Relaxed structures from a DFT study of these cases:
- a top Hf atom (originally bonded to 5 O) carrying 3 HCOO (the surface has 3 H on its O atoms) on bare amorphous HfO2
- a top Hf atom (originally bonded to 5 O) carrying 2 HCOO (the surface has 2 H on its O atoms) on bare amorphous HfO2
- the reaction Hf(HCOO)2* + HCOOH(g) → Hf(HCOO)3* + H* (on O) at a top Hf atom (originally bonded to 5 O) on bare amorphous HfO2

They can include metastable forms and reference structures, such as a clean host or a free molecule. Learned potentials proposed many of the starting structures, and made any amorphous part.

A slab (C3H12Hf28O65), relaxed in r2SCAN+rVV10 with the first 49 atoms held:
108
Lattice="11.0452 0 0 -0.3012 10.8186 0 0 0 30" pbc="T T F"
H 3.936 6.808 6
O 4.147 7.473 6.655
H 0.503 1.544 7.021
H 2.618 3.776 7.005
O 1.034 0.885 7.479
O 1.971 3.436 7.627
H 6.892 8.544 7.691
O 1.544 9.102 7.87
O 9.528 8.735 8.066
Hf 3.057 7.979 8.209
H 4.377 10.627 8.22
O 2.018 6.307 8.3
O 4.565 9.685 8.312
O 6.901 8.257 8.61
Hf -0.088 9.996 8.559
O 10.165 4.413 8.75
Hf 2.333 1.742 8.914
O 4.261 1.958 8.916
Hf 1.026 4.792 8.981
H 6.879 6.044 8.958
O 9.872 0.572 9.287
O 6.962 5.309 9.578
O 7.571 2.533 9.751
Hf 8.725 8.243 9.782
O 1.72 0.124 9.932
Hf 5.617 9.168 10.042
O 1.548 3.061 10.13
Hf 8.717 4.309 10.109
O 3.958 7.954 10.117
Hf 5.618 2.347 10.356
O 9.403 6.454 10.389
O 10.53 9.066 10.431
O 5.564 0.263 10.567
Hf 8.797 1.012 10.78
O 7.66 9.826 10.836
O 0.983 5.385 10.872
O 5.046 4.194 10.951
O 6.887 7.56 10.973
O 9.74 2.813 11.216
Hf 6.206 5.764 11.69
O 1.466 8.172 11.661
Hf 0.733 10.249 11.7
Hf -0.152 6.857 11.828
Hf 0.517 3.438 11.92
O 7.726 4.499 11.956
O 4.279 2.079 12.061
O 6.846 1.814 12.203
Hf 3.387 7.977 12.179
O 5.192 9.052 12.168
O 9.955 0.187 12.279
O 4.181 6.15 12.346
O 1.002 1.486 12.367
O 10.308 5.034 12.589
O 2.814 10.158 12.606
Hf 5.193 0.323 12.656
O 9.379 8.136 12.738
Hf 7.368 8.718 12.738
Hf 3.989 3.947 12.784
O 2.037 4.113 13.159
O 6.787 6.878 13.414
Hf 7.491 3.147 13.613
O 6.684 10.463 13.57
O 5.764 4.4 13.673
O 0.474 9.898 13.719
O 0.322 6.947 13.896
Hf 10.756 1.055 14.005
O -0.056 3.139 14.23
O 8.783 1.681 14.363
O 3.166 8.053 14.387
O 4.481 0.206 14.549
O 3.789 2.867 14.642
Hf 10.353 5.221 14.573
O 8.371 4.758 14.66
H 4.089 7.95 14.725
Hf 10.167 8.531 14.67
Hf 2.287 10.226 14.741
O 8.005 8.727 14.844
O 1.57 1.19 15.062
O 6.335 2.373 15.121
Hf 1.895 3.267 15.123
Hf 7.706 10.805 15.241
Hf 7.468 6.582 15.274
O 3.514 5.296 15.376
O 9.721 10.469 15.42
O 9.483 6.831 15.664
Hf 5.15 4.136 15.795
O 0.905 5.057 15.78
O 5.561 7.856 15.796
O 1.104 8.675 15.849
Hf 2.194 6.588 16.131
Hf 5.103 1.133 16.269
O 6.432 5.465 16.478
O 6.724 0.114 16.71
O 3.14 10.641 16.709
H 1.027 8.983 16.816
C 5.005 7.863 16.927
O 3.781 7.657 17.126
O 4.832 2.817 17.231
O 2.064 3.159 17.212
H 2.614 10.486 17.505
H 5.615 8.082 17.814
O 2.755 5.203 17.861
O 1.038 6.996 17.911
C 2.505 4 18.062
O 1.032 9.196 18.339
C 0.865 8.007 18.665
H 2.678 3.609 19.072
H 0.518 7.781 19.685

A slab (C3H12Hf28O65), relaxed in r2SCAN+rVV10 with the first 49 atoms held:
108
Lattice="11.0452 0 0 -0.3012 10.8186 0 0 0 30" pbc="T T F"
H 3.936 6.808 6
O 4.147 7.473 6.655
H 0.503 1.544 7.021
H 2.618 3.776 7.005
O 1.034 0.885 7.479
O 1.971 3.436 7.627
H 6.892 8.544 7.691
O 1.544 9.102 7.87
O 9.528 8.735 8.066
Hf 3.057 7.979 8.209
H 4.377 10.627 8.22
O 2.018 6.307 8.3
O 4.565 9.685 8.312
O 6.901 8.257 8.61
Hf -0.088 9.996 8.559
O 10.165 4.413 8.75
Hf 2.333 1.742 8.914
O 4.261 1.958 8.916
Hf 1.026 4.792 8.981
H 6.879 6.044 8.958
O 9.872 0.572 9.287
O 6.962 5.309 9.578
O 7.571 2.533 9.751
Hf 8.725 8.243 9.782
O 1.72 0.124 9.932
Hf 5.617 9.168 10.042
O 1.548 3.061 10.13
Hf 8.717 4.309 10.109
O 3.958 7.954 10.117
Hf 5.618 2.347 10.356
O 9.403 6.454 10.389
O 10.53 9.066 10.431
O 5.564 0.263 10.567
Hf 8.797 1.012 10.78
O 7.66 9.826 10.836
O 0.983 5.385 10.872
O 5.046 4.194 10.951
O 6.887 7.56 10.973
O 9.74 2.813 11.216
Hf 6.206 5.764 11.69
O 1.466 8.172 11.661
Hf 0.733 10.249 11.7
Hf -0.152 6.857 11.828
Hf 0.517 3.438 11.92
O 7.726 4.499 11.956
O 4.279 2.079 12.061
O 6.846 1.814 12.203
Hf 3.387 7.977 12.179
O 5.192 9.052 12.168
O 9.906 0.172 12.304
O 4.175 6.128 12.277
O 0.949 1.459 12.366
Hf 5.215 0.329 12.626
O 10.364 5.015 12.616
O 2.797 10.166 12.559
Hf 4.008 4.037 12.749
O 9.355 8.101 12.702
Hf 7.349 8.692 12.744
O 2.092 3.825 13.163
O 6.75 6.846 13.464
O 6.681 10.453 13.569
Hf 7.508 3.122 13.658
O 5.755 4.309 13.698
O 0.448 9.864 13.705
O 0.312 6.953 13.867
Hf 10.739 1.025 14.02
O -0.073 3.105 14.3
O 2.919 8.059 14.279
O 8.761 1.633 14.403
O 4.474 0.136 14.494
O 8.464 4.698 14.633
Hf 10.442 5.212 14.597
Hf 10.138 8.507 14.637
Hf 2.293 10.095 14.67
O 3.578 5.175 14.793
O 8.005 8.696 14.791
O 1.538 1.117 15.079
Hf 1.892 3.175 15.136
O 6.34 2.402 15.193
O 3.803 2.609 15.169
Hf 7.698 10.746 15.244
Hf 7.535 6.498 15.315
O 9.712 10.425 15.447
O 1.143 5.084 15.616
Hf 2.558 6.66 15.74
O 9.523 6.796 15.667
Hf 5.09 4.166 15.786
O 0.978 8.634 15.88
O 4.72 7.189 16.093
Hf 5.019 1.08 16.179
O 6.587 5.191 16.431
O 6.638 0.076 16.645
O 3.14 10.534 16.688
H 0.808 8.933 16.779
O 6.697 7.773 16.884
C 5.445 7.762 16.955
O 2.093 3.268 17.327
O 3.537 4.982 17.365
H 3.071 9.843 17.362
O 5.044 2.731 17.504
O 2.816 7.972 17.714
O 1.224 6.49 17.79
H 4.977 8.27 17.802
C 2.726 4.166 17.917
H 5.814 2.848 18.07
C 1.896 7.373 18.349
H 2.576 4.261 19
H 1.7 7.658 19.395

A slab (C3H12Hf28O65), relaxed in r2SCAN+rVV10 with the first 49 atoms held:
108
Lattice="11.0452 0 0 -0.3012 10.8186 0 0 0 30" pbc="T T F"
H 3.936 6.808 6
O 4.147 7.473 6.655
H 0.503 1.544 7.021
H 2.618 3.776 7.005
O 1.034 0.885 7.479
O 1.971 3.436 7.627
H 6.892 8.544 7.691
O 1.544 9.102 7.87
O 9.528 8.735 8.066
Hf 3.057 7.979 8.209
H 4.377 10.627 8.22
O 2.018 6.307 8.3
O 4.565 9.685 8.312
O 6.901 8.257 8.61
Hf -0.088 9.996 8.559
O 10.165 4.413 8.75
Hf 2.333 1.742 8.914
O 4.261 1.958 8.916
Hf 1.026 4.792 8.981
H 6.879 6.044 8.958
O 9.872 0.572 9.287
O 6.962 5.309 9.578
O 7.571 2.533 9.751
Hf 8.725 8.243 9.782
O 1.72 0.124 9.932
Hf 5.617 9.168 10.042
O 1.548 3.061 10.13
Hf 8.717 4.309 10.109
O 3.958 7.954 10.117
Hf 5.618 2.347 10.356
O 9.403 6.454 10.389
O 10.53 9.066 10.431
O 5.564 0.263 10.567
Hf 8.797 1.012 10.78
O 7.66 9.826 10.836
O 0.983 5.385 10.872
O 5.046 4.194 10.951
O 6.887 7.56 10.973
O 9.74 2.813 11.216
Hf 6.206 5.764 11.69
O 1.466 8.172 11.661
Hf 0.733 10.249 11.7
Hf -0.152 6.857 11.828
Hf 0.517 3.438 11.92
O 7.726 4.499 11.956
O 4.279 2.079 12.061
O 6.846 1.814 12.203
Hf 3.387 7.977 12.179
O 5.192 9.052 12.168
O 9.973 0.189 12.291
O 1.01 1.488 12.381
O 4.173 6.145 12.37
Hf 5.182 0.318 12.646
O 10.3 5.012 12.573
O 2.808 10.204 12.572
O 9.356 8.156 12.707
Hf 7.351 8.721 12.737
Hf 3.974 3.942 12.763
O 2.028 4.145 13.188
O 6.784 6.869 13.406
Hf 7.462 3.137 13.628
O 6.66 10.467 13.586
O 5.733 4.397 13.71
O 0.504 9.869 13.754
O 0.246 6.942 13.854
Hf 10.791 1.061 14.026
O -0.037 3.139 14.253
O 3.233 8.248 14.286
O 8.796 1.685 14.362
O 4.439 0.312 14.539
O 3.773 2.947 14.619
Hf 10.335 5.216 14.56
Hf 10.139 8.499 14.643
O 8.359 4.731 14.654
Hf 2.326 10.197 14.714
H 4.023 7.972 14.794
O 7.997 8.726 14.826
O 1.607 1.199 15.084
O 6.326 2.325 15.153
Hf 1.897 3.31 15.172
Hf 7.732 10.8 15.23
Hf 7.44 6.543 15.263
O 9.738 10.453 15.43
O 9.435 6.815 15.635
O 0.828 5.047 15.838
O 5.595 7.816 15.803
Hf 5.101 4.064 15.862
O 3.343 5.114 15.902
O 1.04 8.465 15.983
Hf 5.15 1.046 16.296
O 6.409 5.406 16.477
O 6.784 0.064 16.737
O 3.226 10.465 16.694
Hf 2.019 6.38 16.774
H 0.863 8.871 16.843
C 5.048 7.643 16.923
O 3.812 7.512 17.092
O 4.786 2.706 17.267
O 1.899 3.014 17.318
H 2.928 10.052 17.51
H 5.671 7.633 17.827
O 0.071 6.447 18.007
C 2.193 3.721 18.31
O 2.293 4.981 18.348
O 1.699 7.773 18.597
C 0.546 7.289 18.804
H 2.374 3.202 19.258
H -0.035 7.617 19.679

A slab (C3H12Hf28O65), relaxed in r2SCAN+rVV10 with the first 49 atoms held:
108
Lattice="11.0452 0 0 -0.3012 10.8186 0 0 0 30" pbc="T T F"
H 3.936 6.808 6
O 4.147 7.473 6.655
H 0.503 1.544 7.021
H 2.618 3.776 7.005
O 1.034 0.885 7.479
O 1.971 3.436 7.627
H 6.892 8.544 7.691
O 1.544 9.102 7.87
O 9.528 8.735 8.066
Hf 3.057 7.979 8.209
H 4.377 10.627 8.22
O 2.018 6.307 8.3
O 4.565 9.685 8.312
O 6.901 8.257 8.61
Hf -0.088 9.996 8.559
O 10.165 4.413 8.75
Hf 2.333 1.742 8.914
O 4.261 1.958 8.916
Hf 1.026 4.792 8.981
H 6.879 6.044 8.958
O 9.872 0.572 9.287
O 6.962 5.309 9.578
O 7.571 2.533 9.751
Hf 8.725 8.243 9.782
O 1.72 0.124 9.932
Hf 5.617 9.168 10.042
O 1.548 3.061 10.13
Hf 8.717 4.309 10.109
O 3.958 7.954 10.117
Hf 5.618 2.347 10.356
O 9.403 6.454 10.389
O 10.53 9.066 10.431
O 5.564 0.263 10.567
Hf 8.797 1.012 10.78
O 7.66 9.826 10.836
O 0.983 5.385 10.872
O 5.046 4.194 10.951
O 6.887 7.56 10.973
O 9.74 2.813 11.216
Hf 6.206 5.764 11.69
O 1.466 8.172 11.661
Hf 0.733 10.249 11.7
Hf -0.152 6.857 11.828
Hf 0.517 3.438 11.92
O 7.726 4.499 11.956
O 4.279 2.079 12.061
O 6.846 1.814 12.203
Hf 3.387 7.977 12.179
O 5.192 9.052 12.168
O 9.959 0.185 12.274
O 4.208 6.143 12.333
O 0.987 1.498 12.381
O 2.78 10.141 12.583
Hf 5.184 0.334 12.663
O 10.392 5.073 12.692
Hf 4.032 3.97 12.844
O 9.381 8.079 12.765
Hf 7.36 8.698 12.759
O 2.057 4.004 13.152
O 6.765 6.855 13.479
O 6.693 10.468 13.536
Hf 7.522 3.122 13.611
O 5.827 4.269 13.719
O 0.424 9.874 13.713
O 0.394 7.035 13.888
Hf 10.764 1.046 14.017
H 1.336 7.396 13.975
O 8.836 1.699 14.327
O -0.021 3.132 14.345
O 2.77 7.905 14.264
O 4.471 0.003 14.536
O 3.826 2.673 14.694
O 8.504 4.673 14.696
Hf 10.462 5.177 14.667
Hf 10.098 8.61 14.737
Hf 2.248 10.115 14.747
O 7.99 8.753 14.821
O 3.698 5.134 14.905
O 1.574 1.129 15.084
O 6.403 2.134 15.108
Hf 1.957 3.189 15.105
Hf 7.959 0.05 15.22
Hf 7.532 6.489 15.313
O 9.67 10.513 15.445
O 9.549 6.812 15.636
O 1.183 5.156 15.701
Hf 2.742 6.552 15.843
Hf 5.156 3.931 15.864
O 0.91 8.772 15.915
Hf 5.093 0.912 16.269
O 6.505 5.221 16.365
O 4.536 7.489 16.409
O 3.122 10.448 16.71
O 6.407 10.738 16.718
O 6.684 7.744 16.902
H 0.939 8.923 16.892
O 2.187 3.198 17.245
C 5.476 7.882 17.162
O 4.931 2.54 17.283
O 3.666 4.862 17.444
H 2.592 10.263 17.5
O 2.081 6.981 17.814
C 2.867 4.007 17.926
H 5.205 8.393 18.095
O 1.434 9.015 18.502
C 1.788 7.848 18.705
H 2.739 3.974 19.014
H 1.853 7.483 19.744

A slab (C3H12Hf28O65), relaxed in r2SCAN+rVV10 with the first 49 atoms held:
108
Lattice="11.0452 0 0 -0.3012 10.8186 0 0 0 30" pbc="T T F"
H 3.936 6.808 6
O 4.147 7.473 6.655
H 0.503 1.544 7.021
H 2.618 3.776 7.005
O 1.034 0.885 7.479
O 1.971 3.436 7.627
H 6.892 8.544 7.691
O 1.544 9.102 7.87
O 9.528 8.735 8.066
Hf 3.057 7.979 8.209
H 4.377 10.627 8.22
O 2.018 6.307 8.3
O 4.565 9.685 8.312
O 6.901 8.257 8.61
Hf -0.088 9.996 8.559
O 10.165 4.413 8.75
Hf 2.333 1.742 8.914
O 4.261 1.958 8.916
Hf 1.026 4.792 8.981
H 6.879 6.044 8.958
O 9.872 0.572 9.287
O 6.962 5.309 9.578
O 7.571 2.533 9.751
Hf 8.725 8.243 9.782
O 1.72 0.124 9.932
Hf 5.617 9.168 10.042
O 1.548 3.061 10.13
Hf 8.717 4.309 10.109
O 3.958 7.954 10.117
Hf 5.618 2.347 10.356
O 9.403 6.454 10.389
O 10.53 9.066 10.431
O 5.564 0.263 10.567
Hf 8.797 1.012 10.78
O 7.66 9.826 10.836
O 0.983 5.385 10.872
O 5.046 4.194 10.951
O 6.887 7.56 10.973
O 9.74 2.813 11.216
Hf 6.206 5.764 11.69
O 1.466 8.172 11.661
Hf 0.733 10.249 11.7
Hf -0.152 6.857 11.828
Hf 0.517 3.438 11.92
O 7.726 4.499 11.956
O 4.279 2.079 12.061
O 6.846 1.814 12.203
Hf 3.387 7.977 12.179
O 5.192 9.052 12.168
O 9.91 0.173 12.285
O 0.972 1.482 12.373
O 4.175 6.15 12.39
O 10.326 5.052 12.613
O 2.801 10.153 12.582
Hf 5.186 0.307 12.665
Hf 7.402 8.704 12.747
Hf 3.991 3.923 12.802
O 9.427 8.091 12.775
O 2.029 4.048 13.167
O 6.798 6.865 13.41
O 6.667 10.422 13.595
Hf 7.441 3.131 13.662
O 5.748 4.382 13.698
O 0.439 9.922 13.691
O 0.465 6.901 13.942
Hf 10.699 1.03 13.994
O 10.939 3.116 14.24
H 4.166 6.09 14.31
O 8.74 1.641 14.391
O 3.282 8.178 14.35
O 4.418 0.308 14.53
Hf 10.403 5.191 14.59
O 3.733 2.996 14.745
O 8.406 4.725 14.651
H 4.2 8.122 14.736
Hf 10.255 8.529 14.727
O 8.043 8.684 14.85
Hf 2.246 10.207 14.766
O 3.721 5.647 15.05
O 1.506 1.152 15.091
Hf 1.815 3.163 15.132
O 6.284 2.37 15.174
Hf 7.501 6.527 15.26
Hf 7.72 10.733 15.26
O 9.734 10.45 15.435
O 1.065 5.039 15.713
O 9.532 6.786 15.654
O 5.596 7.838 15.729
O 1.114 8.668 15.73
Hf 2.079 6.864 15.82
Hf 5.085 4.064 15.974
Hf 5.124 0.985 16.332
O 6.45 5.405 16.461
O 6.764 0.002 16.738
O 3.168 10.49 16.691
C 5.006 7.714 16.846
O 3.774 7.577 16.989
O 4.924 2.611 17.336
O 1.996 3.039 17.265
O 3.458 4.71 17.379
H 2.735 10.022 17.44
O 1.361 6.871 17.746
H 5.609 7.746 17.763
C 2.614 3.938 17.898
O 1.838 8.927 18.57
C 1.358 7.811 18.65
H 2.381 4.059 18.961
H 0.845 7.495 19.575
